Relaxed structures from a DFT study of gaseous TeBr3; name: tellurium tribromide

They can include metastable forms and fragments. An ion may have rearranged or come apart. Learned potentials proposed many of the starting structures.

The neutral form of TeBr3 (3 Br and 1 Te atoms, doublet), relaxed in ωB97X-D3(BJ):
4
pbc="F F F"
Te 0.528 0.191 -0.348
Br 1.299 1.153 1.9
Br -1.819 0.542 0.2
Br -0.008 -1.886 -1.753

The cation of TeBr3 (3 Br and 1 Te atoms, charge +1, singlet), relaxed in ωB97X-D3(BJ):
4
pbc="F F F"
Te 0.272 0.565 -0.57
Br 1.361 0.516 1.569
Br -2.019 0.684 0.138
Br 0.386 -1.765 -1.137

The anion of TeBr3 (3 Br and 1 Te atoms, charge -1, singlet), relaxed in ωB97X-D3(BJ):
4
pbc="F F F"
Te 0.583 -0.096 -0.125
Br 1.329 1.583 1.852
Br -1.818 0.298 0.391
Br -0.094 -1.785 -2.118
